Relaxed crystal structures

BaFeO2F (P63/mmc), relaxed in r2SCAN+rVV10:
{"group": "P6_3/mmc", "cell": {"a": 5.718, "c": 14.211}, "sites": [["Ba", "2b", 0, 0, 0.25], ["Ba", "4f", "1/3", "2/3", 0.0857], ["Fe", "2a", 0, 0, 0], ["Fe", "4f", "1/3", "2/3", 0.8606], ["F", "6h", 0.5094, 0.0188, 0.25], ["O", "12k", 0.8359, 0.6718, 0.0836]]}

Ba2Fe2O5 (C2), relaxed in r2SCAN+rVV10:
{"group": "C2", "cell": {"a": 10.003, "b": 5.779, "c": 5.963, "beta": 124.35}, "sites": [["Ba", "2a", 0, 0.5, 0], ["Ba", "2b", 0, 0.0194, 0.5], ["Fe", "4c", 0.2237, 0.9859, 0.1723], ["O", "2a", 0, 0.0013, 0], ["O", "4c", 0.272, 0.2569, 0.0573], ["O", "4c", 0.3302, 0.8612, 0.5058]]}

BaSrFe2O5 (C2), relaxed in r2SCAN+rVV10:
{"group": "C2", "cell": {"a": 9.847, "b": 5.652, "c": 5.898, "beta": 124.17}, "sites": [["Sr", "2a", 0, 0.5, 0], ["Ba", "2b", 0, 0.0223, 0.5], ["Fe", "4c", 0.2269, 0.9915, 0.1812], ["O", "2a", 0, 0.9673, 0], ["O", "4c", 0.2519, 0.271, 0.0398], ["O", "4c", 0.3427, 0.8886, 0.5292]]}

BaSrFe2O5 (C2), relaxed in r2SCAN+rVV10:
{"group": "C2", "cell": {"a": 9.995, "b": 5.69, "c": 5.81, "beta": 125.14}, "sites": [["Ba", "2a", 0, 0.5, 0], ["Sr", "2b", 0, 0.0184, 0.5], ["Fe", "4c", 0.2249, 0.9864, 0.1773], ["O", "2a", 0, 1.002, 0], ["O", "4c", 0.2843, 0.2683, 0.0893], ["O", "4c", 0.3292, 0.822, 0.4997]]}

BaFeO2(OH) (Ima2), relaxed in r2SCAN+rVV10:
{"group": "Ima2", "cell": {"a": 8.163, "b": 5.643, "c": 5.991}, "sites": [["Ba", "4a", 0, 0, 0.5], ["Fe", "4b", 0.25, 0.9602, 0.9549], ["O", "4a", 0, 0, -0.033], ["O", "4b", 0.25, 0.794, 0.244], ["O", "4b", 0.25, 0.2823, 0.2114], ["H", "4b", 0.25, 0.1227, 0.2708]]}

Ba2Fe2O5 (P21), relaxed in r2SCAN:
{"group": "P2_1", "cell": {"a": 6.184, "b": 5.722, "c": 8.186, "beta": 90.71}, "sites": [["Ba", "2a", 0.1987, 0, 0.1959], ["Ba", "2a", 0.3011, 0.978, 0.7078], ["Fe", "2a", 0.1752, 0.4553, 0.5216], ["Fe", "2a", 0.3059, 0.4809, 0.97], ["O", "2a", 0.0718, 0.7534, 0.466], ["O", "2a", 0.069, 0.4493, 0.095], ["O", "2a", 0.2364, 0.4857, 0.7476], ["O", "2a", 0.3755, 0.2723, 0.4281], ["O", "2a", 0.4903, 0.7367, 0.0084]]}

BaFeCl5 (C2/c), relaxed in r2SCAN:
{"group": "C2/c", "cell": {"a": 11.346, "b": 6.767, "c": 10.332, "beta": 114.86}, "sites": [["Ba", "4e", 0, 0.5035, 0.25], ["Fe", "4a", 0, 0, 0], ["Cl", "4e", 0, 0.9743, 0.25], ["Cl", "8f", 0.1198, 0.7019, 1.0453], ["Cl", "8f", 0.186, 0.1801, 0.1064]]}

BaPbFe2O5 (C2), relaxed in r2SCAN:
{"group": "C2", "cell": {"a": 10.253, "b": 5.894, "c": 6.172, "beta": 126.93}, "sites": [["Ba", "2a", 0, 0.5, 0], ["Pb", "2b", 0, 0.0991, 0.5], ["Fe", "4c", 0.2206, 0.9781, 0.1555], ["O", "2a", 0, -0.0242, 0], ["O", "4c", 0.2449, 0.239, 0.0109], ["O", "4c", 0.3504, 0.8715, 0.5056]]}

RaBaFe2O5 (C2), relaxed in r2SCAN+rVV10:
{"group": "C2", "cell": {"a": 10.12, "b": 5.836, "c": 6.028, "beta": 124.54}, "sites": [["Ra", "2a", 0, 0.5, 0], ["Ba", "2b", 0, 0.02, 0.5], ["Fe", "4c", 0.2218, 0.9845, 0.1656], ["O", "2a", 0, 0.0044, 0], ["O", "4c", 0.2741, 0.2584, 0.0652], ["O", "4c", 0.3261, 0.8534, 0.4914]]}

Ba3SrFe4O10 (C2), relaxed in r2SCAN:
{"group": "C2", "cell": {"a": 10.091, "b": 5.749, "c": 11.927, "beta": 125.25}, "sites": [["Sr", "2a", 0, 0.018, 0], ["Ba", "2b", 0, 0.002, 0.5], ["Ba", "4c", 0.009, 0.486, 0.7546], ["Fe", "4c", 0.2329, 0.974, 0.8424], ["Fe", "4c", 0.7855, 0.9723, 0.6715], ["O", "4c", 0.0069, -0.0122, 0.7468], ["O", "4c", 0.2948, 0.2519, 0.7989], ["O", "4c", 0.7417, 0.2523, 0.7255], ["O", "4c", 0.3291, 0.8158, 0.0015], ["O", "4c", 0.6643, 0.8553, 0.5014]]}

BaSrFe2O5 (I222), relaxed in r2SCAN+rVV10:
{"group": "I222", "cell": {"a": 5.518, "b": 5.574, "c": 8.236}, "sites": [["Sr", "2b", 0.5, 0, 0], ["Ba", "2d", 0, 0.5, 0], ["Fe", "4i", 0, 0, 0.2244], ["O", "2a", 0, 0, 0], ["O", "8k", 0.2071, 0.2433, 0.2935]]}

Ba2Fe2O5 (I-42m), relaxed in r2SCAN+rVV10:
{"group": "I-42m", "cell": {"a": 5.629, "c": 8.277}, "sites": [["Ba", "4c", 0, 0.5, 0], ["Fe", "4e", 0, 0, 0.2234], ["O", "2a", 0, 0, 0], ["O", "8i", 0.2279, 0.2279, 0.2806]]}
